Relaxed structures: amorphous Si oxynitride with 50% N

A learned potential made each cell by melting and quenching, and DFT then relaxed it at 0 K.

A cell of the glass, with its volume free (N32O32Si40), relaxed in r2SCAN+rVV10:
104
Lattice="11.1914 0 0 0 11.1914 0 0 0 11.1914" pbc="T T T"
N 0.021 3.565 0.028
Si 1.781 3.244 0.179
Si 7.728 4.138 0.449
N 4.21 6.858 0.378
O 1.479 8.901 0.432
O 4.876 0.992 0.607
N 6.637 2.827 0.706
N 6.674 5.518 0.741
N 4.881 9.533 0.718
Si 3.872 10.965 0.696
N 2.817 4.443 0.873
O 1.76 2.176 1.416
Si 10.416 3.789 1.565
O 8.83 3.874 1.603
Si 0.789 8.126 1.628
O 10.924 5.293 1.864
O 2.92 10.913 1.99
Si 5.388 8.828 2.21
N 1.775 6.947 2.335
N 10.548 8.427 2.254
Si 6.068 2.749 2.415
Si 5.959 5.798 2.364
Si 3.361 4.364 2.511
N 6.346 7.459 2.667
O 10.862 2.758 2.765
N 4.301 2.922 2.771
Si 1.281 2.657 2.924
Si 0.766 5.678 3.036
N 4.249 5.799 2.957
N 6.582 4.36 3.141
N 3.973 8.707 3.146
N 6.654 1.44 3.185
O 6.476 9.797 3.208
N 1.802 4.293 3.32
Si 3.202 7.176 3.308
Si 3.291 10.272 3.429
Si 10.223 7.818 3.771
O 2.083 1.69 3.935
Si 6.095 0.195 4.033
Si 3.737 1.852 4.014
O 8.61 7.84 4.047
Si 7.082 8.286 3.974
N 4.352 0.229 4.1
O 10.9 6.324 4.116
O 1.915 9.971 4.183
Si 7.041 4.254 4.745
N 2.365 7.288 4.87
N 10.953 8.759 5.032
Si 1.467 8.758 5.13
O 4.012 2.63 5.417
N 7.765 3.004 5.459
N 6.317 8.437 5.51
O 6.632 11.054 5.531
N 6.793 5.633 5.674
O 2.567 4.808 6.129
O 8.613 9.519 6.115
Si 2.722 6.41 6.31
Si 5.863 6.983 6.303
Si 10.152 9.387 6.36
Si 7.033 9.778 6.443
Si 3.174 3.365 6.567
O 4.29 6.745 6.556
O 1.819 9.185 6.665
O 10.769 10.725 7.024
Si 7.669 2.689 7.064
O 1.983 2.431 7.154
Si 7.619 5.59 7.252
O 9.169 6.04 7.409
N 1.62 6.798 7.637
O 10.582 8.209 7.583
N 7.86 1.314 7.828
O 4.212 3.633 7.758
N 6.705 6.932 7.758
O 7.43 4.098 7.899
Si 1.071 8.432 7.879
N 6.942 9.812 8.165
Si 1.286 2.574 8.619
N 0.324 4.021 8.627
Si 9.628 7.067 8.647
Si 10.909 10.974 8.64
Si 0.987 5.655 8.793
Si 7.829 0.056 8.882
O 0.43 1.217 8.931
Si 7.116 8.179 8.902
N 0.869 9.663 9.094
O 9.423 10.868 9.27
Si 4.202 3.399 9.358
N 8.61 7.944 9.512
O 5.296 2.238 9.591
N 10.733 6.157 9.563
O 3.3 8.706 9.745
N 2.529 2.894 9.831
Si 10.391 4.45 9.957
N 4.645 4.908 10.027
O 2.072 5.839 9.977
N 5.937 7.717 10.054
O 7.076 0.45 10.309
O 8.756 4.298 10.307
Si 2.05 9.621 10.28
Si 5.64 6.147 10.722
Si 4.537 8.315 10.742
O 2.794 11.002 10.666
Si 6.07 1.598 10.866
Si 3.314 5.569 10.938

A cell of the glass, with its volume free (N32O32Si40), relaxed in r2SCAN+rVV10:
104
Lattice="10.8997 0 0 0 10.8997 0 0 0 10.8997" pbc="T T T"
Si 10.593 5.05 0.007
N 5.137 6.798 0.132
N 10.442 6.658 0.309
O 7.254 10.091 0.408
O 10.667 1.506 0.711
O 2.889 8.256 0.708
Si 10.433 10.777 0.711
N 2.995 0.398 0.824
Si 5.644 5.372 0.918
Si 9.971 2.877 1.142
O 5.383 1.976 1.341
Si 4.006 7.187 1.309
Si 2.383 9.713 1.333
N 0.167 4.207 1.458
N 0.692 9.852 1.548
Si 10.008 7.284 1.752
Si 7.97 9.642 1.78
O 9.233 10.639 1.814
N 4.102 5.5 1.899
O 6.904 5.627 1.902
N 8.403 8.006 1.856
Si 2.947 1.446 2.303
O 2.957 3.098 2.258
O 4.751 8.043 2.479
Si 7.768 6.679 2.729
N 9.388 2.986 2.826
Si 5.461 2.088 2.947
Si 10.211 4.489 2.899
N 9.37 5.983 3.006
N 2.581 9.487 3.023
Si 3.776 4.288 3.085
O 1.622 1.146 3.187
N 0.061 7.81 3.162
Si 0.856 9.339 3.238
O 7.198 9.978 3.193
O 4.214 1.114 3.317
O 5.244 3.621 3.39
O 6.867 1.637 3.5
Si 3.85 8.635 3.675
O 7.051 7.039 4.118
Si 7.442 0.31 4.215
O 8.989 0.713 4.436
Si 9.388 2.269 4.372
O 0.063 4.835 4.427
Si 10.446 6.712 4.425
O 3.163 7.447 4.515
O 3.201 4.554 4.628
O 4.863 9.446 4.588
Si 1.191 0.919 4.731
N 0.551 10.187 4.755
N 0.123 2.252 5.046
O 8.489 3.276 5.347
N 6.721 0.088 5.722
N 9.222 6.815 5.7
Si 7.512 6.962 5.674
N 0.728 7.198 5.667
Si 0.343 3.752 5.809
Si 5.81 9.544 5.834
O 2.394 0.854 5.858
Si 2.391 7.442 5.938
Si 3.229 4.748 6.296
O 6.724 5.646 6.252
N 7.01 8.391 6.423
Si 0.745 9.663 6.396
O 3.285 6.329 6.714
N 1.598 4.387 6.778
N 2.315 8.921 6.82
Si 10.384 7.305 6.873
Si 8.57 3.313 7.022
N 10.156 3.88 7.167
N 4.583 4.006 7.158
Si 6.958 0.826 7.266
O 8.304 1.731 7.318
N 10.342 8.931 7.348
N 5.048 9.525 7.336
N 0.571 0.183 7.489
Si 2.147 0.823 7.523
Si 6.072 4.901 7.538
O 5.552 1.611 7.569
O 2.739 2.283 7.82
Si 6.611 9.049 7.983
Si 3.526 9.3 8.022
Si 4.328 2.57 8.091
Si 0.414 4.788 8.062
O 10.76 6.329 8.092
N 7.46 4.04 8.202
O 5.444 5.96 8.548
Si 10.492 10.145 8.539
N 7.318 10.525 8.476
N 2.972 10.778 8.755
O 3.826 8.064 9.053
O 6.555 8.099 9.253
Si 5.178 7.243 9.448
O 0.659 4.534 9.635
N 4.243 2.272 9.821
Si 7.683 3.517 9.931
Si 6.831 0.139 10.068
Si 3.771 0.608 10.144
N 10.149 10.243 10.072
N 7.083 1.855 10.172
O 5.208 10.744 10.181
N 9.181 3.794 10.733
Si 5.62 2.566 10.78
N 6.205 4.152 10.755

A cell of the glass, with its volume free (N32O32Si40), relaxed in r2SCAN+rVV10:
104
Lattice="10.4992 0 0 0 10.4992 0 0 0 10.4992" pbc="T T T"
Si 4.054 0.366 0.025
O 2.301 4.379 0.256
O 7.988 1.132 0.477
O 10.33 3.208 0.457
N 10.327 6.038 0.487
O 4.96 4.25 0.561
O 9.212 8.146 0.612
Si 0.708 4.571 0.724
O 5.468 10.282 0.69
N 3.745 1.889 0.789
O 2.931 9.963 0.808
O 3.707 7.125 1.137
Si 1.438 10.311 1.326
Si 9.618 6.981 1.734
N 0.937 1.337 1.97
Si 7.375 1.455 1.959
Si 5.711 4.135 1.968
O 7.325 4.404 2.173
Si 5.658 9.701 2.2
O 8.136 6.602 2.273
Si 4.279 1.733 2.422
N 5.891 2.416 2.365
N 0.87 4.317 2.424
N 5.82 7.994 2.488
Si 4.414 7.006 2.563
N 7.083 10.454 2.698
Si 1.549 2.737 2.848
N 8.715 2.148 2.874
N 4.691 5.33 2.889
N 1.52 9.368 2.864
N 4.276 10.495 3.015
Si 10.216 1.245 3.247
N 3.229 2.922 3.163
N 0.054 7.052 3.223
Si 8.306 3.741 3.28
Si 7.147 7.304 3.311
Si 3.053 9.416 3.582
Si 0.501 5.367 3.712
O 3.554 7.856 3.699
N 9.698 10.176 3.662
Si 3.578 4.466 3.896
Si 0.24 8.727 3.869
Si 8.029 10.041 4.031
N 0.796 2.132 4.301
N 9.431 4.549 4.323
N 7.973 8.407 4.272
N 2.111 5.225 4.524
O 6.791 6.413 4.702
O 7.209 3.572 4.769
O 5.105 1.647 4.936
O 4.593 4.137 5.128
O 2.801 10.117 5.183
O 7.424 0.219 5.381
Si 5.716 3.064 5.435
N 0.565 8.618 5.605
Si 8.644 3.827 5.716
Si 7.556 7.541 5.676
Si 4.057 0.755 5.832
Si 1.223 2.137 5.976
O 8.953 2.287 6.064
Si 2.007 5.164 6.24
O 8.923 7.129 6.388
Si 1.41 9.893 6.391
N 0.34 0.731 6.587
N 2.864 1.735 6.554
N 1 3.726 6.563
O 6.839 8.49 6.742
Si 10.406 7.567 6.85
Si 6.74 10.111 6.754
N 5.027 10.288 6.787
O 3.446 5.429 6.899
N 0.743 6.114 6.873
O 6.087 2.986 6.979
N 8.683 4.691 7.145
Si 9.285 1.175 7.245
O 4.205 7.901 7.166
O 6.158 6.003 7.332
Si 10.414 4.727 7.452
Si 4.548 6.401 7.61
N 2.144 9.378 7.814
N 7.906 0.241 7.87
Si 3.978 9.4 8.026
Si 7.456 5.401 8.178
Si 3.006 1.867 8.34
N 10.297 8.086 8.533
Si 5.737 3.116 8.585
N 9.313 1.979 8.765
N 4.064 3.205 8.829
N 3.87 0.48 8.882
O 0.142 4.392 8.98
N 1.588 2.041 9.11
O 6.745 4.292 9.1
O 8.224 6.461 9.129
O 4.276 6.173 9.206
Si 1.205 8.867 9.189
Si 7.877 1.245 9.346
O 6.363 1.821 9.288
Si 0.172 2.734 9.444
O 4.416 8.687 9.495
Si 9.533 7.158 9.805
O 2.056 7.62 9.799
Si 3.627 7.383 10.064
Si 3.621 3.442 10.477
O 0.664 9.809 10.45

A cell of the glass, with its volume free (N32O32Si40), relaxed in r2SCAN+rVV10:
104
Lattice="10.9214 0 0 0 10.9214 0 0 0 10.9214" pbc="T T T"
O 6.062 4.689 0.044
Si 5.181 7.759 0.09
O 9.105 8.556 0.106
N 5.185 0.713 0.329
O 4.038 6.651 0.324
O 1.431 3.043 0.37
O 1.717 5.551 0.587
N 9.662 2.786 0.742
N 8.48 5.271 0.844
O 4.588 9.064 0.81
Si 3.972 10.538 0.774
O 6.563 7.397 0.882
N 0.633 0.625 1.107
Si 0.302 2.275 1.216
Si 2.933 6.181 1.409
Si 5.416 4.564 1.634
Si 7.563 6.446 1.73
Si 9.158 8.819 1.738
Si 9.155 4.063 1.817
Si 5.209 1.383 1.908
O 5.222 2.982 1.856
N 10.798 9.036 2.047
N 3.864 0.394 2.316
O 2.263 7.353 2.285
N 8.283 10.133 2.25
N 3.898 5.16 2.397
N 6.586 5.361 2.624
N 8.736 7.348 2.563
Si 0.441 10.57 2.571
O 0.308 2.529 2.817
O 8.208 3.176 2.849
Si 1.09 8.249 2.933
O 6.354 1.029 2.998
N 10.226 4.907 2.963
N 1.845 9.787 3.193
Si 7.734 0.283 3.271
Si 9.671 6.424 3.686
Si 3.128 10.724 3.721
Si 10.853 3.63 3.942
O 10.681 0.167 4.018
Si 3.826 5.125 4.139
N 0.259 7.262 4.179
Si 6.784 5.215 4.298
Si 8.182 2.782 4.444
O 2.535 1.108 4.519
N 8.351 1.098 4.633
O 4.109 9.824 4.685
N 3.879 3.48 4.775
O 1.276 3.62 4.826
N 8.318 5.887 4.784
O 2.622 6.012 4.806
N 5.263 5.789 4.87
O 9.67 3.23 5.003
N 6.786 3.6 5.039
Si 2.485 2.58 5.177
Si 9.772 0.293 5.379
Si 1.484 7.028 5.397
O 2.155 8.501 5.696
Si 5.262 3.254 5.813
O 8.865 9.924 5.768
Si 3.67 8.996 6.029
O 5.248 1.654 6.254
Si 8.37 6.075 6.49
Si 5.177 6.048 6.558
N 9.208 7.559 6.741
O 2.219 2.206 6.782
O 0.949 6.572 6.845
N 4.457 7.644 6.787
N 10.669 0.609 6.929
Si 8.446 9.02 7.038
N 4.767 4.361 7.15
N 6.786 6.074 7.188
N 4.257 10.123 7.333
N 9.595 5.311 7.422
N 6.876 8.666 7.501
Si 4.987 0.785 7.616
Si 0.871 1.805 7.626
Si 10.453 6.782 7.606
O 10.811 3.047 7.802
Si 5.228 8.799 7.895
Si 10.095 0.019 8.517
Si 4.014 3.633 8.5
Si 6.853 7.212 8.5
N 9.074 9.626 8.464
O 6.235 0.287 8.619
Si 9.987 4.193 8.576
N 4.67 2.074 8.798
O 1.336 1.275 9.127
O 10.623 7.421 9.086
N 2.866 4.338 9.328
N 5.472 7.874 9.342
O 9.459 1.258 9.378
N 8.493 3.807 9.386
O 7.748 6.424 9.575
N 0.199 10.056 9.642
O 0.145 4.726 9.664
Si 9.978 8.792 9.69
Si 5.866 1.329 9.864
Si 8.731 2.365 10.278
Si 7.639 4.977 10.334
Si 1.245 0.169 10.417
Si 1.591 4.402 10.362
O 7.193 1.957 10.554
O 2.724 10.509 10.679

A cell of the glass, with its volume free (N32O32Si40), relaxed in r2SCAN+rVV10:
104
Lattice="10.8116 0 0 0 10.8116 0 0 0 10.8116" pbc="T T T"
O 5.611 9.364 0.102
Si 6.799 1.688 0.242
N 2.441 6.384 0.152
Si 9.452 5.453 0.285
N 4.879 5.703 0.308
N 5.667 2.977 0.441
O 8.273 9.473 0.391
Si 1.589 7.828 0.482
Si 2.594 10.541 0.461
Si 6.284 4.628 0.572
Si 1.128 3.236 0.694
O 1.146 0.223 0.939
N 3.965 0.737 0.939
N 2.844 3.675 0.865
N 10.598 4.325 0.906
O 2.62 8.988 1.038
O 0.119 7.871 1.145
Si 4.147 2.516 1.167
Si 3.322 5.341 1.169
Si 5.332 10.492 1.288
N 6.803 0.535 1.53
O 9.436 0.714 1.621
N 8.883 6.329 1.692
Si 8.292 10.415 1.73
Si 0.154 0.837 2.061
N 0.625 2.439 2.191
Si 9.723 7.745 2.242
N 6.486 4.76 2.321
O 3.106 6.028 2.61
O 5.131 9.585 2.58
Si 10.484 3.866 2.685
Si 8.045 5.265 2.819
N 4.366 2.806 2.895
N 8.88 9.232 2.853
N 8.847 3.792 3.364
N 0.274 10.763 3.548
Si 5.509 4.022 3.581
N 0.451 4.981 3.57
N 3.128 0.188 3.685
N 10.676 7.806 3.652
Si 4.256 9.627 3.918
Si 3.526 1.847 3.984
O 7.933 6.296 4.078
Si 3.496 6.474 4.125
O 3.932 8.058 4.148
Si 10.175 9.393 4.071
O 4.674 5.276 4.349
Si 0.482 6.384 4.331
Si 1.601 0.44 4.413
O 1.773 2.137 4.627
N 6.453 2.997 4.669
Si 8.239 3.167 4.94
N 1.995 6.645 5.042
O 5.162 10.168 5.125
N 3.887 2.249 5.566
Si 8.435 6.081 5.587
N 9.064 1.967 5.728
O 10.136 6.499 5.734
N 10.242 9.39 5.835
O 1.71 10.748 5.891
Si 5.467 2.502 6.042
N 8.1 4.556 6.135
Si 2.391 2.776 6.174
O 2.177 4.347 6.246
Si 2.211 5.94 6.55
N 8.061 7.459 6.476
O 3.799 6.369 6.627
Si 9.641 7.988 6.551
Si 5.315 10.274 6.726
Si 0.625 10.148 6.924
N 5.88 1.092 6.957
N 5.332 3.893 6.978
O 6.154 8.998 7.231
Si 9.388 1.555 7.3
Si 6.927 4.439 7.381
Si 4.722 5.362 7.502
O 3.937 10.092 7.52
O 1.893 2.319 7.626
O 1.642 9.069 7.614
Si 6.904 7.63 7.733
N 10.805 0.623 7.828
N 6.264 6.018 7.762
O 1.263 6.264 7.828
O 8.239 0.65 8.056
O 10.123 8.018 8.057
Si 6.852 1.444 8.283
N 7.271 3.125 8.436
N 9.901 2.861 8.531
Si 2.987 9.275 8.529
Si 0.61 2.044 8.641
O 3.756 5.255 8.804
Si 0.313 7.077 8.887
O 3.773 7.919 9.11
N 7.449 7.869 9.26
Si 8.553 3.288 9.561
O 6.27 0.875 9.703
O 2.667 10.384 9.673
O 10.202 6.12 9.804
O 1.144 8.15 9.767
Si 3.807 6.46 9.902
O 1.173 2.315 10.145
Si 7.052 8.94 10.327
N 7.971 4.686 10.562
O 8.304 2.127 10.69

A cell of the glass, with its volume free (N32O32Si40), relaxed in r2SCAN+rVV10:
104
Lattice="10.967 0 0 0 10.967 0 0 0 10.967" pbc="T T T"
O 3.249 8.465 0.02
N 4.54 6.25 0.052
O 4.162 3.626 0.273
O 1.985 5.805 0.447
O 6.585 4.57 0.636
Si 3.141 6.975 0.673
O 0.088 0.385 1.046
Si 5.005 4.849 1.007
Si 1.536 10.668 1.231
N 8.84 9.816 1.319
Si 10.176 1.681 1.38
Si 10.296 8.706 1.418
Si 7.066 1.701 1.482
N 0.988 9.136 1.762
O 8.636 1.705 1.869
N 6.42 0.205 2.087
O 3.166 7.108 2.269
O 2.297 0.532 2.412
N 6.113 2.587 2.553
Si 7.695 10.13 2.604
N 4.719 5.009 2.689
N 0.004 2.106 2.861
N 10.091 8.081 3.005
O 7.414 8.637 3.237
Si 5.496 1.182 3.383
Si 3.369 5.926 3.406
Si 0.59 8.974 3.433
Si 1.223 1.008 3.567
Si 5.313 3.686 3.606
N 2.183 4.868 3.762
Si 8.66 7.812 3.897
O 8.477 10.827 3.892
O 8.564 3.062 4.048
O 0.574 10.503 4.049
O 8.098 6.303 4.12
Si 10.112 2.636 4.221
N 4.469 2.347 4.324
O 1.461 8.015 4.348
O 5.687 0.04 4.494
N 1.868 2.001 4.746
O 3.783 6.919 4.703
O 3.558 9.663 4.655
Si 1.66 3.793 4.841
N 6.33 4.234 4.875
N 10.879 3.935 5.061
Si 2.907 8.235 5.05
Si 8.666 0.505 5.345
O 10.047 1.381 5.298
Si 7.243 5.603 5.314
Si 7.601 3.21 5.373
O 9.137 8.273 5.382
Si 4.691 10.381 5.622
Si 3.321 2.127 5.659
N 7.51 1.659 6.021
O 6.327 6.645 6.098
N 8.356 4.573 6.274
N 2.527 3.695 6.408
Si 10.016 4.397 6.387
N 5.541 9.349 6.548
N 3.977 0.776 6.563
O 2.46 8.486 6.587
N 8.516 10.476 6.756
Si 9.089 8.872 6.859
Si 5.944 7.899 7.042
O 1.598 6.281 7.425
Si 7.61 0.824 7.546
Si 1.786 4.646 7.646
Si 1.332 7.891 7.551
O 7.764 7.982 7.605
N 10.573 8.44 7.653
N 10.848 4.441 7.82
Si 4.491 0.658 8.221
O 4.942 7.302 8.238
O 6.149 0.763 8.285
N 8.749 1.557 8.587
O 0.869 1.391 8.874
O 4.028 10.195 8.9
O 9.37 6.471 9.016
N 1.62 8.738 9.034
N 5.424 4.493 9.087
N 3.69 1.908 9.167
N 2.561 4.429 9.153
Si 9.891 4.943 9.218
Si 8.038 7.395 9.172
Si 10.284 1.091 9.328
Si 10.936 8.969 9.312
Si 5.21 6.247 9.439
Si 4.053 3.562 9.58
N 8.424 4.103 9.598
N 10.045 10.411 9.551
N 6.884 6.395 9.712
Si 2.143 1.551 9.946
O 7.758 8.868 9.858
Si 2.877 9.566 9.855
Si 8.428 2.46 9.995
Si 6.933 4.736 10.005
O 0 4.771 10.396
Si 1.584 4.455 10.586
Si 8.977 9.576 10.636
N 9.92 2.1 10.7
N 10.188 8.283 10.741
N 2.293 10.947 10.706
O 7.081 2.028 10.827
O 1.707 2.811 10.961
